Relaxed structures from a DFT study of one H2 molecule in amorphous MgSiO3

They can include metastable forms, forms that only their symmetry keeps from distorting, and reference structures, such as a clean host or a free molecule. Many lattices were held, and may come from another functional. Learned potentials proposed many of the starting structures, and made any amorphous part.

A cell of the film with one added H2 (2 H, 22 Mg, 66 O and 22 Si atoms), relaxed in r2SCAN+rVV10:
112
Lattice="10.9945 -0.0301 -0.0708 -0.03 10.5955 -0.1813 -0.0711 -0.1812 11.2351" pbc="T T T"
O 2.765 8.268 -0.012
Mg 2.688 1.603 0.118
O 4.096 3.353 0.236
Si 1.099 4.51 0.181
O 4.036 0.081 0.306
Mg 6.836 1.436 0.516
Si 9.386 3.471 0.556
O 8.323 4.665 0.754
O 6.239 5.978 0.855
Si 3.434 9.408 0.945
O 10.382 9.572 1.037
O 10.863 3.949 1.079
O 2.016 5.368 1.239
O 8.528 7.283 1.242
O 8.924 2.063 1.302
O 6.913 10.325 1.344
Si 7.719 5.997 1.603
O 4.73 8.653 1.709
Si 4.425 3.157 1.81
Mg 8.604 9.049 1.949
Mg 4.723 6.505 2.008
O 5.839 2.378 2.066
O 2.445 9.965 2.11
O 3.074 2.254 2.151
Si 5.953 9.6 2.391
O 4.449 4.572 2.549
Mg 0.55 10.217 2.564
Si 1.751 5.953 2.76
O 0.503 7.012 2.786
O 0.083 1.569 2.905
Si 9.463 1.587 2.872
O 7.621 5.532 3.169
O 3.068 6.846 3.242
O 8.931 0.123 3.314
Mg 3.479 0.696 3.328
O 6.881 8.676 3.292
Mg 1.477 2.841 3.356
O 5.304 0.094 3.625
Mg 5.975 4.633 3.709
Mg 6.8 1.625 3.782
O 8.665 2.675 3.762
O 1.515 4.723 3.755
O 9.18 7.925 3.884
Si 10.743 7.599 4.032
O 5.368 6.443 4.233
O 0.403 9.194 4.315
Mg 7.321 7.116 4.42
O 2.431 1.699 4.611
Si 3.908 6.978 4.742
O 5.965 3.071 4.831
Mg 8.434 9.647 4.85
Mg 9.158 3.936 5.146
O 4.043 8.48 5.287
O 0.018 6.63 5.352
Mg 5.49 9.926 5.389
O 7.315 0.664 5.583
O 0.092 3.462 5.698
Mg 1.304 5.132 5.718
O 3.151 6.033 5.823
O 10.77 0.778 5.899
O 7.031 8.55 5.901
Si 0.163 9.798 5.923
Si 3.06 1.693 6.073
O 8.095 5.881 6.17
O 4.019 0.461 6.262
Si 5.469 3.205 6.342
O 9.787 9.033 6.282
O 3.844 3.121 6.432
Si 0.256 2.187 6.697
O 8.481 2.979 6.689
Mg 9.72 7.102 6.707
O 5.715 4.753 6.801
O 1.442 9.519 6.756
Si 7.625 1.615 6.883
Mg 3.31 9.353 6.97
O 1.847 1.885 7.15
O 6.137 2.155 7.359
Si 7.011 5.605 7.375
Mg 3.772 5.299 7.532
Si 6.592 8.484 7.465
O 5.363 9.493 7.651
O 1.82 4.695 7.827
O 6.162 6.94 7.802
O 10.455 5.762 7.925
O 8.307 0.767 8.066
O 10.742 2.497 8.108
Mg 9.317 3.892 8.396
O 7.845 8.826 8.464
Mg 2.441 3.023 8.723
O 7.645 4.951 8.693
Si 0.9 5.729 8.714
O 1.966 6.979 8.805
O 3.072 9.335 8.958
O 4.242 4.203 9.093
Si 8.025 10.323 9.107
Mg 4.721 10.421 9.4
O 3.873 1.678 9.463
Si 2.064 8.353 9.703
Mg 10.758 1.698 9.841
H 9.232 6.945 9.767
O 0.491 8.722 9.944
Si 4.741 2.966 10.007
O 9.494 -0.165 10.106
O 6.742 0.126 10.11
O 9.372 3.009 10.223
O 0.562 5.34 10.256
O 6.293 2.858 10.4
Mg 6.88 4.726 10.491
H 9.089 7.024 10.5
O 1.544 3.025 10.577
Si 10.758 9.816 10.796
O 0.81 0.529 11.054

A cell of the film with one added H2 (2 H, 22 Mg, 66 O and 22 Si atoms), relaxed in r2SCAN+rVV10:
112
Lattice="10.9945 -0.0301 -0.0708 -0.03 10.5955 -0.1813 -0.0711 -0.1812 11.2351" pbc="T T T"
O 2.771 8.267 0.052
Mg 2.683 1.599 0.188
Si 1.078 4.513 0.25
O 4.085 3.294 0.288
O 4.038 0.083 0.361
Mg 6.836 1.432 0.568
Si 9.354 3.482 0.593
O 8.27 4.664 0.756
O 6.191 6.016 0.786
Si 3.438 9.413 1.005
O 10.82 3.981 1.129
O 10.409 9.554 1.083
O 8.506 7.301 1.163
O 2.014 5.354 1.307
O 8.911 2.071 1.35
O 6.925 10.344 1.418
Si 7.665 6.04 1.54
O 4.74 8.658 1.763
Si 4.426 3.146 1.865
Mg 4.723 6.509 2.019
Mg 8.63 9.019 1.974
O 5.838 2.371 2.123
O 3.078 2.256 2.24
O 2.445 9.97 2.167
Si 5.967 9.597 2.449
O 4.469 4.583 2.564
Mg 0.539 10.231 2.623
Si 1.779 5.951 2.827
O 0.081 1.599 2.944
Si 9.457 1.563 2.909
O 0.544 7.02 2.861
O 7.529 5.597 3.105
O 9.005 0.071 3.347
O 3.102 6.834 3.303
O 6.907 8.665 3.331
Mg 3.48 0.681 3.405
Mg 1.491 2.834 3.443
H 9.473 5.083 3.51
O 5.31 0.079 3.692
H 10.19 4.909 3.689
Mg 6.775 1.618 3.836
O 8.621 2.602 3.822
Mg 5.971 4.635 3.752
O 1.538 4.723 3.828
O 9.211 7.883 3.923
Si 10.784 7.611 4.106
O 5.385 6.423 4.337
O 0.416 9.214 4.375
Mg 7.328 7.104 4.46
O 2.426 1.675 4.691
Si 3.926 6.969 4.815
O 5.961 3.076 4.881
Mg 8.447 9.629 4.881
Mg 9.202 3.833 5.197
O 4.048 8.476 5.345
O 0.098 6.686 5.448
Mg 5.501 9.917 5.46
O 7.326 0.65 5.627
O 0.129 3.444 5.765
Mg 1.325 5.141 5.797
O 3.164 6.03 5.898
O 10.774 0.779 5.971
O 7.046 8.545 5.95
Si 0.168 9.8 5.986
Si 3.071 1.679 6.147
O 8.101 5.879 6.202
O 4.033 0.45 6.326
O 9.789 9.031 6.326
Si 5.474 3.197 6.396
O 3.85 3.111 6.491
Si 0.279 2.175 6.773
O 8.5 2.949 6.756
Mg 9.733 7.099 6.759
O 1.445 9.526 6.826
Si 7.634 1.589 6.936
O 5.725 4.736 6.87
Mg 3.313 9.342 7.027
O 1.863 1.866 7.23
O 6.146 2.138 7.403
Si 7.023 5.603 7.409
Si 6.607 8.472 7.514
Mg 3.782 5.298 7.609
O 5.384 9.487 7.704
O 6.162 6.93 7.838
O 1.822 4.687 7.896
O 10.457 5.768 7.995
O 8.305 0.733 8.119
O 10.765 2.501 8.18
Mg 9.327 3.89 8.452
O 7.859 8.791 8.529
O 7.667 4.965 8.732
Mg 2.422 3.015 8.799
Si 0.904 5.727 8.78
O 1.988 6.962 8.87
O 3.086 9.317 9.014
O 4.252 4.198 9.168
Si 8.031 10.294 9.167
O 3.863 1.663 9.494
Mg 4.727 10.41 9.451
Si 2.076 8.339 9.762
Mg 10.753 1.686 9.909
O 0.496 8.694 9.988
Si 4.733 2.937 10.057
O 9.503 -0.183 10.161
O 6.75 0.101 10.17
O 9.362 2.993 10.267
O 0.558 5.346 10.321
O 6.285 2.829 10.442
Mg 6.825 4.713 10.482
O 1.527 3.022 10.657
Si 10.773 9.795 10.841
O 0.825 0.508 11.093

A cell of the film with one added H2 (2 H, 22 Mg, 66 O and 22 Si atoms), relaxed in r2SCAN+rVV10:
112
Lattice="10.9945 -0.0301 -0.0708 -0.03 10.5955 -0.1813 -0.0711 -0.1812 11.2351" pbc="T T T"
O 2.953 8.252 0
Mg 2.694 1.618 0.11
Si 1.074 4.527 0.139
O 4.052 3.384 0.214
O 4.106 0.122 0.326
Mg 6.817 1.483 0.535
Si 9.396 3.388 0.538
O 8.324 4.584 0.759
O 10.846 3.936 1.024
O 6.233 5.862 0.991
Si 3.505 9.442 0.956
O 10.399 9.533 0.955
O 1.997 5.383 1.188
O 8.914 1.994 1.283
O 8.484 7.213 1.252
O 6.932 10.426 1.436
Si 7.751 5.898 1.656
O 4.79 8.688 1.742
Si 4.304 3.203 1.801
Mg 8.656 8.996 1.911
Mg 4.65 6.56 1.972
O 3.018 2.248 2.132
O 5.781 2.531 2.11
O 2.438 9.947 2.064
Si 5.968 9.657 2.446
O 4.268 4.628 2.517
Mg 0.517 10.207 2.534
Si 1.75 5.937 2.724
O 0.464 6.953 2.726
Si 9.452 1.508 2.852
O 0.069 1.58 2.872
O 7.688 5.401 3.245
O 3.027 6.894 3.23
O 9.084 -0.005 3.287
Mg 3.418 0.706 3.265
O 6.886 8.749 3.378
Mg 5.877 4.636 3.509
O 5.251 0.149 3.627
O 8.567 2.542 3.713
Mg 1.276 2.839 3.704
O 1.555 4.735 3.741
Mg 6.698 1.67 3.752
O 9.159 7.848 3.856
Si 10.732 7.535 3.986
O 5.352 6.444 4.14
O 0.423 9.114 4.252
Mg 7.281 7.1 4.436
O 2.425 1.56 4.635
Si 3.9 6.977 4.715
Mg 8.42 9.603 4.774
O 6.182 3.298 4.864
Mg 8.417 4.055 4.918
O -0.009 6.595 5.322
O 4.086 8.464 5.288
Mg 5.505 9.887 5.381
O 7.229 0.589 5.517
O 0.365 3.324 5.581
Mg 1.309 5.138 5.704
O 10.897 0.729 5.798
O 3.169 6.053 5.831
Si 0.203 9.748 5.846
O 7.061 8.484 5.938
Si 3.107 1.642 6.072
O 8.003 5.851 6.149
O 3.86 3.112 6.232
O 9.766 9.104 6.188
O 4.076 0.432 6.316
Si 5.458 3.313 6.317
O 8.416 2.888 6.518
Si 0.351 2.111 6.64
Mg 9.693 7.218 6.631
O 1.455 9.412 6.709
Si 7.537 1.559 6.784
H 10.06 4.364 6.897
O 5.642 4.819 6.901
Mg 3.324 9.354 6.964
O 1.928 1.847 7.198
O 6.088 2.182 7.282
H 10.039 4.949 7.372
Si 6.999 5.601 7.427
Si 6.649 8.486 7.506
Mg 3.658 5.55 7.685
O 5.429 9.5 7.678
O 1.686 4.791 7.81
O 6.243 6.956 7.944
O 10.703 2.355 8.018
O 8.242 0.844 8.052
O 10.675 6.585 8.08
Mg 9.016 3.374 8.363
O 7.922 8.863 8.46
Mg 2.402 3.113 8.685
O 7.674 4.857 8.687
Si 0.949 5.935 8.755
O 2.31 6.903 8.927
O 3.149 9.379 8.954
O 4.152 4.22 9.067
Si 8.092 10.357 9.099
O 3.869 1.691 9.452
Mg 4.809 -0.123 9.564
Si 2.236 8.343 9.735
Mg 10.881 1.691 9.815
O 9.613 -0.176 10
Si 4.692 2.998 9.987
O 0.657 8.661 9.976
O 6.832 0.144 10.153
O 9.357 2.865 10.217
O 0.538 5.373 10.227
O 6.25 2.889 10.371
O 1.509 3.034 10.52
Mg 6.899 4.721 10.517
Si 10.844 9.777 10.735
O 0.882 0.497 11.029

A cell of the film (22 Mg, 66 O and 22 Si atoms), relaxed in r2SCAN+rVV10:
110
Lattice="10.9945 -0.0301 -0.0708 -0.03 10.5955 -0.1813 -0.0711 -0.1812 11.2351" pbc="T T T"
O 2.756 8.273 -0.005
Mg 2.686 1.605 0.123
O 4.092 3.328 0.235
Si 1.086 4.512 0.192
O 4.033 0.083 0.306
Mg 6.835 1.435 0.514
Si 9.372 3.477 0.552
O 8.301 4.665 0.732
O 6.229 6.001 0.821
Si 3.431 9.413 0.948
O 10.391 9.579 1.046
O 10.844 3.961 1.085
O 8.538 7.296 1.147
O 2.014 5.362 1.246
O 8.916 2.069 1.303
O 6.91 10.329 1.341
Si 7.72 6.028 1.553
O 4.726 8.656 1.709
Si 4.428 3.155 1.811
Mg 8.611 9.035 1.932
Mg 4.73 6.512 2.001
O 5.844 2.38 2.069
O 2.447 9.972 2.116
O 3.079 2.257 2.167
Si 5.956 9.599 2.387
O 4.463 4.578 2.533
Mg 0.553 10.225 2.572
Si 1.759 5.951 2.767
O 0.516 7.014 2.793
O 0.081 1.575 2.905
Si 9.46 1.593 2.87
O 7.619 5.572 3.123
O 3.08 6.84 3.248
O 8.922 0.13 3.309
Mg 3.485 0.695 3.338
O 6.885 8.661 3.272
Mg 1.48 2.84 3.365
O 5.312 0.088 3.631
Mg 6.001 4.632 3.682
Mg 6.807 1.622 3.784
O 8.668 2.684 3.765
O 1.52 4.723 3.764
O 9.187 7.93 3.858
Si 10.748 7.603 4.032
O 5.377 6.428 4.25
O 0.407 9.197 4.32
Mg 7.325 7.115 4.412
O 2.424 1.688 4.618
Si 3.918 6.969 4.75
O 5.984 3.084 4.828
Mg 8.439 9.649 4.841
Mg 9.162 3.928 5.162
O 4.051 8.472 5.292
O 0.011 6.633 5.356
Mg 5.492 9.926 5.399
O 7.321 0.665 5.583
O 0.092 3.463 5.707
Mg 1.301 5.136 5.723
O 3.149 6.031 5.83
O 10.771 0.78 5.906
O 7.041 8.551 5.899
Si 0.164 9.799 5.926
Si 3.062 1.692 6.077
O 8.097 5.873 6.165
O 4.018 0.457 6.265
Si 5.475 3.207 6.337
O 9.786 9.033 6.276
O 3.85 3.122 6.418
Si 0.259 2.188 6.704
O 8.484 2.974 6.705
Mg 9.717 7.106 6.716
O 5.719 4.746 6.82
O 1.44 9.52 6.764
Si 7.627 1.609 6.888
Mg 3.309 9.347 6.971
O 1.851 1.889 7.154
O 6.135 2.148 7.353
Si 7.015 5.606 7.375
Mg 3.765 5.288 7.535
Si 6.6 8.483 7.464
O 5.374 9.495 7.65
O 1.805 4.697 7.833
O 6.162 6.941 7.793
O 10.441 5.778 7.948
O 8.305 0.752 8.066
O 10.75 2.499 8.117
Mg 9.319 3.897 8.407
O 7.853 8.809 8.476
Mg 2.419 3.024 8.737
O 7.657 4.974 8.702
Si 0.891 5.733 8.725
O 1.965 6.975 8.815
O 3.072 9.326 8.96
O 4.226 4.197 9.099
Si 8.025 10.312 9.113
Mg 4.718 10.417 9.4
O 3.861 1.671 9.454
Si 2.059 8.351 9.708
Mg 10.751 1.689 9.847
O 0.48 8.708 9.947
Si 4.73 2.955 10.002
O 9.494 -0.168 10.113
O 6.741 0.119 10.11
O 9.369 3.001 10.223
O 0.551 5.344 10.267
O 6.284 2.852 10.387
Mg 6.854 4.726 10.479
O 1.534 3.026 10.591
Si 10.76 9.811 10.801
O 0.817 0.52 11.048

A cell of the film (22 Mg, 66 O and 22 Si atoms), relaxed in r2SCAN+rVV10:
110
Lattice="10.9945 -0.0301 -0.0708 -0.03 10.5955 -0.1813 -0.0711 -0.1812 11.2351" pbc="T T T"
O 2.785 8.252 -0.031
Mg 2.659 1.616 0.15
O 4.064 3.342 0.243
Si 1.09 4.515 0.179
O 4.029 0.091 0.305
Mg 6.824 1.478 0.531
Si 9.411 3.421 0.537
O 8.331 4.591 0.809
Si 3.428 9.406 0.925
O 6.27 5.898 1.023
O 10.375 9.567 1.002
O 10.863 3.935 1.069
O 1.999 5.41 1.209
O 8.939 2.003 1.257
O 8.569 7.207 1.275
O 6.9 10.381 1.373
Si 7.787 5.922 1.688
O 4.735 8.667 1.693
Si 4.33 3.176 1.829
Mg 8.62 8.999 1.948
Mg 4.685 6.548 2.01
O 5.797 2.487 2.135
O 2.42 9.933 2.081
O 3.028 2.237 2.167
Si 5.947 9.616 2.396
O 4.311 4.608 2.535
Mg 0.527 10.2 2.562
Si 1.752 5.964 2.743
Si 9.452 1.529 2.844
O 0.487 7.008 2.778
O 0.069 1.551 2.901
O 3.05 6.89 3.243
O 8.986 0.047 3.305
Mg 3.439 0.676 3.283
O 7.72 5.433 3.281
O 6.874 8.667 3.275
Mg 5.921 4.629 3.536
O 5.285 0.107 3.629
O 8.608 2.602 3.699
Mg 1.293 2.838 3.68
O 1.544 4.744 3.737
Mg 6.761 1.649 3.78
O 9.17 7.889 3.912
Si 10.744 7.579 4.037
O 5.368 6.43 4.173
O 0.399 9.172 4.315
Mg 7.291 7.129 4.448
O 2.429 1.562 4.639
Si 3.915 6.973 4.73
O 6.218 3.277 4.878
Mg 8.505 4.08 4.943
Mg 8.472 9.652 4.863
O 4.097 8.463 5.295
O 0.04 6.627 5.361
Mg 5.516 9.924 5.39
O 7.319 0.683 5.563
O 0.353 3.335 5.57
Mg 1.314 5.12 5.695
O 3.169 6.037 5.824
O 10.817 0.733 5.935
O 7.047 8.561 5.921
Si 0.193 9.755 5.933
Si 3.114 1.645 6.074
O 8.024 5.875 6.179
O 4.087 0.438 6.309
O 3.899 3.102 6.261
Si 5.505 3.288 6.33
O 9.803 9.012 6.295
O 8.519 3.012 6.618
Si 0.347 2.158 6.667
Mg 9.719 7.08 6.684
O 1.475 9.439 6.749
Si 7.651 1.655 6.847
O 5.66 4.809 6.895
Mg 3.346 9.34 6.973
O 1.93 1.836 7.188
O 6.166 2.213 7.325
Si 6.984 5.636 7.436
Si 6.622 8.517 7.493
Mg 3.722 5.386 7.594
O 5.394 9.516 7.683
O 1.801 4.696 7.816
O 10.433 5.776 7.936
O 6.182 6.987 7.87
O 8.312 0.81 8.047
O 10.789 2.531 8.053
Mg 9.338 3.908 8.332
O 7.879 8.862 8.483
Mg 2.424 3.027 8.732
O 7.658 4.975 8.731
Si 0.884 5.725 8.711
O 1.984 6.956 8.803
O 3.093 9.318 8.954
O 4.191 4.209 9.103
Si 8.042 10.373 9.101
O 3.883 1.685 9.456
Mg 4.755 -0.152 9.583
Si 2.074 8.342 9.69
Mg 10.773 1.703 9.79
O 0.499 8.711 9.93
Si 4.716 2.981 10.016
O 9.526 -0.129 10.07
O 6.767 0.17 10.12
O 9.377 3.01 10.193
O 0.536 5.338 10.249
O 6.268 2.886 10.421
Mg 6.921 4.712 10.549
O 1.535 3.032 10.567
Si 10.77 9.823 10.771
O 0.822 0.531 11.023

A cell of the film with one added H2 (2 H, 22 Mg, 66 O and 22 Si atoms), relaxed in r2SCAN+rVV10:
112
Lattice="10.9693 -0.3859 0.3161 -0.3975 10.651 0.1756 0.3223 0.1796 11.1944" pbc="T T T"
Mg 7.593 1.546 0.263
O 1.786 10.115 0.494
Mg 0.751 8.522 0.639
O 9.336 5.833 0.659
Mg 5.111 6.943 0.702
O 1.298 6.674 0.822
O 1.016 1.936 0.875
O 9.349 0.836 1.008
O 3.862 8.508 1.106
O 7.995 3.581 1.209
Si 1.643 3.453 1.328
O 6.742 8.523 1.408
Mg 4.462 2.027 1.535
O 6.337 1.504 1.783
O 10.225 8.701 2.005
Mg 8.591 9.67 1.958
Mg 1.753 0.31 2.128
O 3.052 3.366 2.113
Mg 10.48 5.352 2.303
O 0.576 4.111 2.359
O 4.708 6.415 2.634
O 3.561 0.7 2.75
Si 7.754 3.751 2.859
Mg 3.108 7.842 2.905
O 1.411 8.987 2.933
O 6.276 4.368 3.102
Si 6.882 0.972 3.19
Si -0.146 8.609 3.175
Mg 6.152 8.586 3.269
O 7.309 10.252 3.33
O 0.453 1.278 3.532
O 8.859 4.708 3.464
O 7.834 2.282 3.673
Mg 3.3 4.703 3.718
O 10.387 6.703 3.688
Si 5.731 5.796 3.756
O 4.362 9.085 3.836
Si 4.309 -0.046 3.968
O 6.911 6.877 4.035
Mg 0.705 3.14 4.075
O 2.327 6.377 4.102
O 5.689 0.817 4.282
O 9.872 9.204 4.386
Mg 8.725 6.382 4.641
Si 10.649 -0.041 4.899
O 2.466 3.392 4.926
O 4.845 5.355 5.027
Si 1.653 6.789 5.499
O 0.773 8.089 5.484
O 3.008 10.589 5.491
O 9.275 0.39 5.642
Mg 8.447 2.112 5.568
O 10.132 3.087 5.592
H 6.547 8.576 5.569
H 6.229 9.252 5.622
O 0.649 5.49 6.041
O 0.316 10.628 5.964
O 4.681 2.622 6.336
O 8.837 7.718 6.318
Si 2.225 0.193 6.356
Si 3.09 3.014 6.379
Si 10.261 4.27 6.637
O 8.909 5.216 6.616
O 2.645 6.818 6.822
O 2.255 1.706 6.895
Mg 8.354 9.518 6.906
O 7.225 2.239 7.014
Mg 4.473 5.667 6.96
Mg 0.052 8.809 7.086
O 3.012 4.242 7.407
Si 5.801 2.845 7.499
Si 8.839 6.639 7.518
O 1.822 9.748 7.739
Mg 1.577 5.352 7.871
O 4.974 7.417 7.974
O 5.695 4.345 8.12
O 6.795 9.516 8.052
O 10.518 3.707 8.169
Mg 3.145 8.196 8.243
O 10.216 6.724 8.356
O 7.497 6.887 8.377
O 9.689 9.558 8.417
Si 6.323 8.04 8.575
Mg 7.282 0.774 8.661
O 5.533 1.722 8.734
O 3.007 1.759 9.546
O 8.575 2.064 9.491
Si 9.636 3.246 9.493
O 1.683 6.396 9.476
Mg 1.837 10.662 9.598
O 3.457 9.354 9.781
O 0.274 0.673 9.947
O 8.864 4.613 9.924
Si 4.492 1.853 10.03
O 0.291 8.85 9.987
Si 10.076 9.527 9.967
Mg 5.451 4.824 10.087
Mg 10.742 6.548 10.233
O 6.268 8.196 10.223
O 7.278 0.095 10.536
O 10.762 2.879 10.611
O 4.067 6.137 10.759
O 5.043 3.108 10.9
Si 2.458 6.01 10.883
O 8.823 9.107 10.897
O 2.093 4.442 11.142
Si 7.188 9.24 11.095
O 4.797 0.652 11.154
O 6.863 5.694 11.282
Si 3.647 9.827 11.318
Si 10.991 1.476 11.402
Si 8.361 5.138 11.411

A cell of the film with one added H2 (2 H, 22 Mg, 66 O and 22 Si atoms), relaxed in r2SCAN+rVV10:
112
Lattice="10.9693 -0.3859 0.3161 -0.3975 10.651 0.1756 0.3223 0.1796 11.1944" pbc="T T T"
Mg 7.597 1.538 0.262
O 1.787 10.099 0.473
Mg 0.753 8.502 0.629
O 9.334 5.836 0.679
Mg 5.104 6.941 0.692
O 1.019 1.921 0.883
O 1.325 6.663 0.859
O 9.348 0.824 1.021
O 3.873 8.514 1.105
O 7.991 3.578 1.216
Si 1.647 3.439 1.345
O 6.747 8.542 1.413
Mg 4.467 2.025 1.523
O 6.342 1.488 1.779
O 10.226 8.702 1.991
Mg 8.581 9.668 2.001
Mg 1.744 0.296 2.105
O 3.055 3.353 2.134
Mg 10.485 5.343 2.315
O 0.575 4.098 2.369
O 4.71 6.431 2.635
O 3.566 0.665 2.673
Si 7.747 3.754 2.865
Mg 3.102 7.839 2.9
O 1.407 8.983 2.926
O 6.275 4.388 3.101
Si 6.858 0.972 3.204
Si -0.151 8.609 3.161
Mg 6.126 8.583 3.268
O 7.278 10.243 3.378
O 0.462 1.272 3.531
O 8.855 4.706 3.474
O 7.812 2.286 3.68
Mg 3.302 4.705 3.723
O 10.378 6.707 3.688
Si 5.726 5.811 3.764
Si 4.276 -0.039 3.934
O 4.351 9.082 3.877
Mg 0.72 3.131 4.083
O 2.33 6.383 4.109
O 6.894 6.902 4.062
O 5.636 0.844 4.266
O 9.859 9.209 4.364
Mg 8.713 6.391 4.642
Si 10.633 -0.037 4.883
O 2.477 3.397 4.929
O 4.838 5.353 5.027
O 3.289 -0.006 5.217
Si 1.658 6.799 5.505
O 0.77 8.095 5.489
O 9.255 0.397 5.616
Mg 8.453 2.129 5.564
O 10.15 3.084 5.596
O 0.262 10.631 5.979
O 0.667 5.492 6.051
Si 2.178 0.222 6.333
O 8.822 7.713 6.308
O 4.674 2.606 6.359
Si 3.088 3.022 6.386
Si 10.279 4.268 6.641
O 8.924 5.21 6.606
O 2.654 6.845 6.829
O 2.224 1.727 6.889
Mg 8.406 9.519 6.902
O 7.231 2.24 7.009
Mg 4.485 5.67 6.962
H 4.526 10.109 6.979
Mg 0.078 8.801 7.114
O 3.02 4.256 7.407
Si 5.81 2.844 7.503
Si 8.852 6.633 7.505
O 1.824 9.775 7.715
H 4.458 10.309 7.694
Mg 1.593 5.373 7.88
O 5.013 7.406 7.958
O 6.843 9.486 8.019
O 5.703 4.345 8.12
O 10.526 3.705 8.173
Mg 3.229 8.288 8.153
O 10.231 6.721 8.336
O 7.527 6.858 8.394
O 9.705 9.557 8.425
Mg 7.312 0.771 8.645
Si 6.365 8.021 8.564
O 5.563 1.726 8.746
O 3.023 1.752 9.518
O 8.579 2.075 9.492
Si 9.65 3.249 9.5
O 1.631 6.348 9.515
Mg 1.84 10.659 9.591
O 3.47 9.353 9.767
O 8.896 4.625 9.937
O 0.278 0.659 9.962
Si 4.501 1.852 10.025
O 0.294 8.829 9.978
Si 10.083 9.513 9.976
Mg 5.446 4.824 10.085
Mg 10.712 6.526 10.224
O 6.283 8.196 10.212
O 7.296 0.09 10.517
O 10.767 2.866 10.622
O 4.06 6.132 10.753
O 5.037 3.109 10.9
Si 2.45 5.995 10.897
O 8.829 9.083 10.895
O 4.805 0.646 11.139
Si 7.2 9.238 11.092
O 2.109 4.422 11.162
O 6.866 5.691 11.278
Si 3.653 9.824 11.307
Si 10.99 1.463 11.414
Si 8.364 5.138 11.421

A cell of the film with one added H2 (2 H, 22 Mg, 66 O and 22 Si atoms), relaxed in r2SCAN+rVV10:
112
Lattice="10.9693 -0.3859 0.3161 -0.3975 10.651 0.1756 0.3223 0.1796 11.1944" pbc="T T T"
Mg 7.577 1.566 0.251
O 1.784 10.081 0.488
Mg 0.731 8.486 0.616
O 9.323 5.888 0.738
Mg 5.094 6.933 0.688
O 1.004 1.913 0.88
O 1.333 6.657 0.861
O 9.329 0.839 0.995
O 3.87 8.496 1.105
O 8.002 3.595 1.226
Si 1.64 3.426 1.337
O 6.716 8.553 1.397
Mg 4.468 1.999 1.538
O 6.35 1.479 1.785
O 10.248 8.737 2.011
Mg 8.59 9.672 1.951
Mg 1.757 0.288 2.123
O 3.052 3.33 2.114
Mg 10.499 5.351 2.331
O 0.581 4.098 2.369
O 4.676 6.36 2.615
O 3.575 0.658 2.741
Si 7.764 3.751 2.878
Mg 3.108 7.832 2.9
O 1.424 8.985 2.954
O 6.287 4.366 3.121
Si 6.894 0.961 3.199
Si -0.136 8.621 3.179
Mg 6.168 8.593 3.266
O 7.326 10.239 3.361
O 0.473 1.284 3.541
O 8.87 4.703 3.488
O 7.842 2.275 3.678
Mg 3.297 4.721 3.69
O 10.378 6.72 3.689
Si 5.718 5.796 3.752
O 4.388 9.056 3.852
Si 4.326 -0.074 3.968
O 6.886 6.892 4.018
Mg 0.713 3.145 4.09
O 2.324 6.389 4.109
O 5.691 0.81 4.278
O 9.887 9.213 4.396
Mg 8.702 6.4 4.623
Si 10.668 -0.034 4.905
O 2.482 3.405 4.912
O 4.837 5.364 5.027
Si 1.65 6.8 5.505
O 0.764 8.097 5.499
O 3.023 10.554 5.488
O 9.291 0.397 5.644
Mg 8.463 2.118 5.572
O 10.143 3.093 5.615
O 0.655 5.497 6.028
O 0.334 10.635 5.973
Si 2.248 0.191 6.35
O 4.716 2.657 6.306
O 8.77 7.725 6.271
Si 3.122 3.03 6.355
Si 10.256 4.302 6.632
O 8.895 5.232 6.582
O 2.636 6.826 6.835
O 2.32 1.705 6.875
Mg 8.359 9.519 6.884
O 7.237 2.238 7.017
Mg 4.476 5.675 6.957
Mg 0.077 8.813 7.117
O 3.023 4.244 7.398
Si 5.813 2.855 7.493
Si 8.818 6.659 7.478
O 1.832 9.761 7.748
H 10.484 1.105 7.913
H 11.072 1.557 7.914
Mg 1.578 5.345 7.872
O 4.973 7.417 7.955
O 6.77 9.519 7.977
O 5.71 4.35 8.124
O 10.509 3.803 8.185
Mg 3.167 8.221 8.214
O 10.197 6.745 8.307
O 7.495 6.894 8.37
O 9.666 9.528 8.428
Si 6.322 8.05 8.543
Mg 7.283 0.799 8.633
O 5.517 1.72 8.713
O 8.5 2.186 9.509
Si 9.643 3.293 9.505
O 1.62 6.345 9.505
O 3.001 1.759 9.561
Mg 1.843 10.659 9.607
O 3.46 9.342 9.774
O 0.277 0.613 9.98
Si 4.495 1.845 10.025
O 8.982 4.707 9.986
O 0.266 8.785 9.973
Si 10.069 9.482 9.978
Mg 5.451 4.814 10.088
Mg 10.661 6.48 10.198
O 6.265 8.217 10.194
O 7.308 0.107 10.492
O 10.782 2.833 10.571
O 4.052 6.123 10.734
O 5.064 3.089 10.9
Si 2.441 5.987 10.89
O 8.816 9.083 10.914
O 4.802 0.633 11.142
Si 7.18 9.25 11.08
O 2.092 4.417 11.155
O 6.868 5.698 11.28
Si 3.648 9.808 11.313
Si 10.986 1.449 11.398
Si 8.373 5.173 11.46
